Relaxed point defects in ScAl7N8 (Cm)

Each is one defect in a periodic cell, named by the atoms that it adds and removes. Nearby atoms may have rearranged, and its site needn't be the most stable one. Unless it was free, the lattice is the bulk crystal's, which may come from another functional.

One interstitial K atom (Al28KN32Sc4, atomic moments summing to 0.5 μB), loosely relaxed in r2SCAN:
65
Lattice="-5.0115 6.3211 5.4799 5.0115 6.3211 -5.4799 -5.0257 6.3211 -5.4834" pbc="T T T"
Sc -0.03 12.49 -10.826
Al -1.205 11.106 -8.168
N -1.13 9.543 -7.317
N -0.695 12.662 -7.299
Al -3.051 9.483 -7.152
Al -2.661 12.848 -7.204
Sc 0.038 9.394 -5.666
Al 0.093 6.531 -5.632
N 1.985 6.461 -5.571
Al 0.075 12.481 -5.563
N 2.182 9.492 -5.546
N -2.95 6.222 -5.363
N -2.897 12.746 -5.366
Al -4.961 9.482 -5.267
Sc -5.004 12.799 -5.299
N -3.095 9.478 -5.247
Al 2.569 7.946 -4.571
Al -2.029 14.178 -4.559
N -0.605 7.843 -4.48
N -5.607 7.927 -4.506
Al -2.467 7.85 -4.508
N -5.61 11.033 -4.505
Al -2.434 11.096 -4.521
N -0.569 11.078 -4.53
K -4.086 15.832 -3.529
Al -4.979 7.809 -2.768
N 1.925 7.998 -2.76
Al 0.017 10.963 -2.76
Al -4.995 11.102 -2.765
N -2.207 4.719 -2.724
Al -0.097 4.887 -2.658
N -3.091 7.803 -2.723
Al 0.027 7.991 -2.733
N -3.097 11.164 -2.74
N -2.163 14.28 -2.738
N 1.905 4.905 -2.641
Al -6.046 14.18 -2.573
N -5.488 9.45 -2.113
Al -2.645 9.485 -2.004
Al -7.378 9.487 -1.883
Al -2.332 6.319 -1.815
N -0.428 6.496 -1.777
N -0.714 9.48 -1.845
N -5.798 12.481 -1.796
N -0.443 12.467 -1.822
Al -2.357 12.677 -1.844
Al -1.998 3.169 -1.727
N -0.079 3.175 -1.698
Al -7.698 12.434 -1.734
N -3.05 6.18 -0.084
Sc -5.104 9.496 -0.132
N -2.999 9.476 -0.109
N -7.33 9.491 0.005
Al -1.104 9.468 -0.014
Al -2.451 4.701 0.919
N -5.115 7.724 0.919
Al -2.959 7.78 0.928
Al -7.046 11.14 0.915
Al -2.998 11.183 0.88
N -5.121 11.278 0.918
N -1.011 10.974 1.005
N -0.995 7.986 1.056
N -3.111 4.632 2.711
Al -5.109 7.777 2.824
N -3.075 7.764 2.869

One interstitial Ag atom (AgAl28N32Sc4, net moment 1 μB), relaxed in r2SCAN with the lattice free:
65
Lattice="-5.1352 6.3208 5.5092 5.118 -6.3361 5.5014 5.1301 6.3307 5.4838" pbc="T T T"
N 2.038 -1.596 2.711
Al 0.014 1.566 2.731
N 2.008 1.563 2.72
Al 2.857 0.027 3.491
Al -2.557 3.146 3.636
N -0.655 3.113 3.586
Al 2.673 -3.174 3.669
Al 2.666 3.121 3.671
Ag 1.014 -0.63 4.981
N 2.895 0.039 5.476
Sc 5.031 -0.019 5.467
Sc 0.042 3.03 5.501
N 2.153 3.096 5.495
Sc -5.078 6.287 5.5
Al 0.04 6.302 5.5
N 2.016 6.297 5.505
Al -2.477 4.735 6.391
Al 2.629 4.697 6.401
N -0.578 4.757 6.406
N 4.528 -4.719 6.463
N 4.723 -1.773 6.527
Al 2.817 -1.663 6.469
N -0.833 1.509 6.55
Al 2.817 1.618 6.459
N 4.729 1.725 6.529
N 4.524 4.653 6.464
N 1.973 -1.603 8.214
Al 0.008 1.51 8.226
N 1.968 1.525 8.194
Al 0.072 4.679 8.168
N 1.965 4.675 8.195
Al 5.117 4.704 8.247
Al 0.076 7.922 8.164
N 1.964 7.932 8.185
Al 5.161 -1.649 8.328
Al 5.177 1.585 8.315
N 7.079 1.582 8.329
N 7.045 -1.642 8.363
N -0.423 6.3 8.914
Al 2.456 6.309 9.009
N 4.361 6.352 9.039
Al 2.628 -0.032 9.128
N -0.535 3.129 9.141
Al 2.55 3.112 9.128
N 4.442 3.135 9.072
N 4.558 -0.03 9.154
Al 7.704 -0.031 9.164
N -0.536 9.455 9.168
N 2.123 -0.039 10.961
Al 0.026 3.067 10.99
N 1.946 3.06 10.959
N 7.326 3.14 10.981
Sc 5.151 3.241 10.994
N 2.139 6.294 10.979
Al 0.055 9.511 11.003
N 1.983 9.52 10.958
Al 4.048 6.267 11.109
Al 2.631 1.531 11.89
N 4.525 1.486 11.921
Al 7.763 1.557 11.897
Al 2.332 4.577 12.031
Al 2.397 7.998 12.007
N 4.187 4.688 12.122
Al 5.119 4.728 13.734
N 4.482 6.295 14.561

One Al vacancy (Al41N48Sc6, net moment 3 μB), relaxed in r2SCAN:
95
Lattice="-10.0372 0 -0.0036 15.0558 9.4817 0.0053 15.0416 9.4817 -10.958" pbc="T T T"
N 12.003 9.475 -10.95
Sc 19.984 12.624 -10.951
N 17.119 15.831 -10.954
Sc 15.103 9.528 -10.935
Al 15.021 12.652 -10.929
Al 20.095 15.817 -10.926
N 22.04 15.783 -10.937
Al 25.093 18.926 -10.945
N 9.579 10.927 -9.974
Al 12.528 11.073 -10.017
N 14.432 11.17 -9.962
N 14.427 14.133 -9.959
Al 12.546 14.194 -10.012
Al 17.614 14.292 -9.983
N 19.482 14.328 -9.958
N 19.494 17.323 -9.977
Al 22.65 17.347 -9.987
Al 17.608 17.396 -10.014
N 24.52 17.432 -9.962
Al 5.035 7.887 -8.216
N 6.948 7.874 -8.199
Al 10.069 7.913 -8.211
N 11.972 7.92 -8.201
Al 10.036 11.032 -8.198
N 11.959 11.046 -8.185
Al 15.018 11.088 -8.204
Al 15.061 14.204 -8.208
N 16.977 14.221 -8.194
Al 20.096 14.247 -8.203
N 21.995 14.236 -8.191
N 16.896 11.084 -7.932
N 9.401 9.464 -7.402
N 14.395 12.654 -7.402
N 19.436 15.809 -7.406
Al 2.498 6.336 -7.316
N 9.507 6.319 -7.294
Al 7.533 9.441 -7.305
Al 12.597 9.481 -7.292
N 14.509 9.476 -7.29
Al 12.516 12.644 -7.309
N 19.545 12.649 -7.29
Al 17.646 12.688 -7.279
Al 22.646 15.791 -7.292
Al 0.028 6.315 -5.454
N 1.982 6.33 -5.465
Sc 5.008 6.328 -5.479
N 7.075 6.312 -5.481
N 7 9.468 -5.452
Sc 10.027 9.476 -5.472
N 12.091 9.481 -5.47
N 12.011 12.641 -5.453
Sc 15.047 12.639 -5.481
N 17.116 12.659 -5.461
Al 5.045 9.479 -5.45
Al 10.064 12.645 -5.444
Al 2.55 4.744 -4.538
N 4.432 4.658 -4.493
Al -2.473 4.751 -4.535
N -0.588 4.825 -4.498
N 9.454 7.801 -4.493
Al 2.551 7.92 -4.531
Al 7.571 7.87 -4.538
N 4.433 7.995 -4.484
Al 12.586 11.047 -4.53
N 14.471 10.97 -4.489
Al 7.566 11.076 -4.548
N 9.449 11.152 -4.498
Al 5.049 4.726 -2.73
N 6.953 4.729 -2.723
Al 0.017 4.756 -2.735
N 1.93 4.77 -2.738
Al 5.049 7.926 -2.72
N 6.956 7.902 -2.74
Al 10.078 7.872 -2.736
N 11.984 7.887 -2.719
Al 15.075 11.042 -2.724
N 16.989 11.047 -2.734
Al 10.078 11.077 -2.738
N 11.98 11.072 -2.723
N 4.39 3.155 -1.95
Al 2.517 3.163 -1.9
N 9.41 6.319 -1.929
Al 7.634 9.477 -1.883
N 14.441 9.486 -1.901
Al -2.466 3.16 -1.822
N -0.55 3.16 -1.825
Al 2.585 6.325 -1.821
N 4.497 6.321 -1.816
Al 7.524 6.321 -1.833
N 9.533 9.475 -1.848
Al 12.553 9.481 -1.827
N 1.892 3.409 -0.12
N 7.109 9.277 -0.118
N -2.999 3.158 -0.004
Sc 0.01 6.294 -0.005
